Relaxed crystal structures

Ni5Si (Cmmm), relaxed in r2SCAN:
{"group": "Cmmm", "cell": {"a": 3.51, "b": 10.258, "c": 3.484}, "sites": [["Ni", "2a", 0, 0, 0], ["Ni", "4i", 0, 0.3347, 0], ["Ni", "4j", 0, 0.1631, 0.5], ["Si", "2c", 0.5, 0, 0.5]]}
